Relaxed structures from a DFT study of one Cs atom on free-standing graphene with a four-atom hole (one C and its three neighbours) whose 6 rim atoms each carry one H

They can include metastable forms and reference structures, such as a clean host or a free molecule. Learned potentials proposed many of the starting structures, and made any amorphous part.

A slab (C68CsH6, net moment 1 μB), relaxed in r2SCAN+rVV10:
75
Lattice="14.7285 0 0 -7.3642 12.7552 0 0 0 14" pbc="T T F"
H -6.201 11.312 5.132
C 8.573 10.39 5.683
H 6.111 11.522 5.731
C 7.341 9.794 6.04
C -4.917 9.858 6.089
C 6.119 10.496 6.077
H 0.411 1.663 6.29
C -3.696 10.622 6.287
H -5.827 12.412 6.293
C 2.508 0.093 6.42
C -3.698 12.067 6.411
C 7.359 8.449 6.498
C 9.823 8.473 6.465
C -2.47 9.927 6.513
C 4.93 9.918 6.549
C 4.91 0.009 6.614
C 2.501 1.479 6.604
C 1.3 2.195 6.591
C 8.594 7.766 6.591
C -2.453 8.506 6.639
C -1.233 10.635 6.645
C -3.68 7.791 6.665
C 6.135 7.783 6.729
C 4.913 8.501 6.738
C -1.229 12.055 6.669
C 7.361 0.008 6.796
C 4.92 1.426 6.764
C 3.717 2.164 6.789
C 8.592 6.371 6.814
C -1.228 7.803 6.799
C 0.001 8.511 6.807
C 2.461 8.515 6.849
C -0.001 9.929 6.76
C 2.478 9.94 6.829
C 1.232 10.641 6.826
C 3.709 10.648 6.806
C 1.228 12.057 6.849
C 7.362 1.423 6.873
C 6.142 2.132 6.871
C 1.234 3.55 6.906
C 6.138 3.55 6.939
C 3.695 3.568 6.917
C 7.363 5.67 6.897
C 9.817 5.674 6.896
C -3.685 6.383 6.851
C -1.231 6.388 6.943
C 6.139 6.378 6.888
C 1.231 7.805 6.877
C 3.687 7.807 6.883
C 9.814 0.011 6.981
C 9.803 1.429 7.045
C 8.58 2.135 6.969
C 8.585 3.55 6.983
C 2.465 4.27 6.972
C 4.919 4.269 6.958
C 7.361 4.257 6.953
C 9.808 4.265 7.005
C -2.46 5.679 6.968
C -0.003 5.669 7.01
C 2.459 5.684 6.999
C 4.914 5.681 6.965
C 1.228 6.388 6.956
C 3.687 6.392 6.969
C 11.027 3.564 7.117
C -0.007 4.253 7.092
C 12.257 4.272 7.123
C 3.695 12.067 7.051
C 11.005 2.154 7.184
C -1.249 3.554 7.29
C 12.195 0.049 7.415
C 12.207 1.452 7.45
C 13.389 2.195 7.627
H 5.758 12.285 7.614
H -0.463 1.669 7.973
Cs -5.945 10.682 8.868

A slab (C68CsH6, net moment 1 μB), relaxed in r2SCAN+rVV10:
75
Lattice="14.7285 0 0 -7.3642 12.7552 0 0 0 14" pbc="T T F"
H -6.196 11.342 5.134
C 8.575 10.412 5.672
H 6.112 11.543 5.721
C 7.341 9.813 6.019
C -4.917 9.876 6.076
C 6.12 10.515 6.06
H 0.408 1.671 6.326
C -3.696 10.638 6.284
H -5.831 12.42 6.334
C 2.505 0.104 6.449
C 9.824 8.488 6.441
C -3.7 12.08 6.42
C 7.359 8.464 6.466
C -2.471 9.942 6.503
C 4.93 9.934 6.528
C 4.909 0.024 6.612
C 2.499 1.49 6.628
C 1.298 2.205 6.619
C -3.68 7.805 6.643
C 8.594 7.781 6.559
C -2.453 8.52 6.623
C -1.234 10.649 6.634
C 6.134 7.798 6.696
C 4.912 8.516 6.71
C -0.001 9.944 6.746
C -1.23 12.07 6.659
C 7.361 0.022 6.779
C 4.919 1.44 6.761
C 3.716 2.177 6.795
C -3.685 6.398 6.826
C 8.592 6.385 6.779
C -1.228 7.817 6.785
C 0.001 8.526 6.793
C 2.461 8.53 6.83
C 2.478 9.955 6.81
C 1.232 10.655 6.808
C 3.709 10.663 6.787
C 1.228 12.072 6.83
C 7.362 1.438 6.852
C 6.142 2.147 6.855
C 8.58 2.15 6.942
C 1.232 3.563 6.92
C 3.694 3.582 6.914
C 6.137 3.564 6.916
C 4.918 4.283 6.94
C 7.361 4.272 6.922
C 4.913 5.695 6.94
C 7.363 5.685 6.862
C 9.816 5.688 6.864
C -1.232 6.403 6.931
C 1.228 6.403 6.948
C 3.687 6.406 6.949
C 6.138 6.392 6.855
C 1.231 7.82 6.862
C 3.687 7.821 6.86
C 9.813 0.026 6.961
C 9.803 1.444 7.022
C 8.584 3.565 6.952
C 2.464 4.285 6.973
C 9.807 4.279 6.975
C -2.46 5.693 6.951
C -0.004 5.684 7.006
C 2.458 5.699 6.99
C 3.695 12.082 7.035
C 11.026 3.579 7.096
C -2.473 4.287 7.11
C -0.008 4.269 7.098
C 11.003 2.169 7.165
C -1.252 3.57 7.292
C 12.192 0.064 7.406
C 12.203 1.468 7.443
C 13.382 2.212 7.634
H 5.755 12.3 7.61
H -0.474 1.689 7.996
Cs -5.959 10.651 8.866

A slab (C68CsH6, net moment 1 μB), relaxed in r2SCAN+rVV10:
75
Lattice="14.7285 0 0 -7.3642 12.7552 0 0 0 14" pbc="T T F"
Cs 1.084 2.245 5.134
H 6.134 11.487 6.009
C 6.117 10.469 6.364
H -6.17 11.573 6.387
C 7.35 9.818 6.551
C 8.572 10.51 6.589
C 4.894 9.869 6.703
C 7.343 8.427 6.824
C 6.111 7.742 6.891
C 4.883 8.454 6.88
C 3.667 10.597 6.899
C 7.334 1.39 7.045
C 8.555 2.1 7.046
C 7.344 5.634 7.031
C 6.114 6.336 7.009
C 8.572 6.339 7.042
C 8.572 7.75 6.965
C 3.659 7.761 7.039
C 9.794 8.468 7.03
C -4.951 9.897 6.959
C 2.439 9.892 6.988
C 1.2 10.6 7.044
C 1.195 12.017 7
C -0.032 12.727 7.038
C 2.416 12.729 7.02
C 9.775 1.391 7.077
C 6.118 2.103 7.128
C 6.119 3.516 7.12
C 8.568 3.515 7.069
C 7.344 4.222 7.061
C 9.794 4.228 7.133
C 4.889 5.64 7.119
C 9.798 5.639 7.134
C 2.43 8.47 7.06
C -0.028 9.894 7.129
C -1.258 12.02 7.128
C 3.657 12.024 7.079
C 10.98 2.112 7.201
C 11.017 3.522 7.232
C 4.898 4.231 7.204
C 3.661 6.348 7.16
C 11.024 6.347 7.21
C -3.709 7.765 7.161
C -1.251 7.764 7.247
C 1.204 7.765 7.207
C -2.484 8.477 7.183
C -0.025 8.476 7.199
C -2.5 9.906 7.181
C -3.73 10.619 7.205
C -1.258 10.604 7.159
C 4.903 1.397 7.289
C -2.478 5.638 7.333
C 2.44 5.648 7.345
C -2.473 12.734 7.277
C 12.163 0.004 7.385
C 12.183 1.401 7.376
C 3.688 3.535 7.426
C 12.249 4.222 7.382
C -1.246 6.345 7.359
C 1.207 6.354 7.369
C 3.714 2.124 7.52
C 2.461 4.246 7.546
C -0.015 5.628 7.492
C -3.709 12.041 7.464
C 13.38 2.1 7.557
C -1.253 3.493 7.58
H -0.484 1.478 7.68
C -0.005 4.219 7.713
H 5.706 12.255 7.681
C 2.558 0.026 7.934
C 1.266 3.543 7.917
C 2.556 1.435 7.971
C 1.422 2.205 8.323
H -5.691 12.261 8.277
H 0.64 1.704 8.866
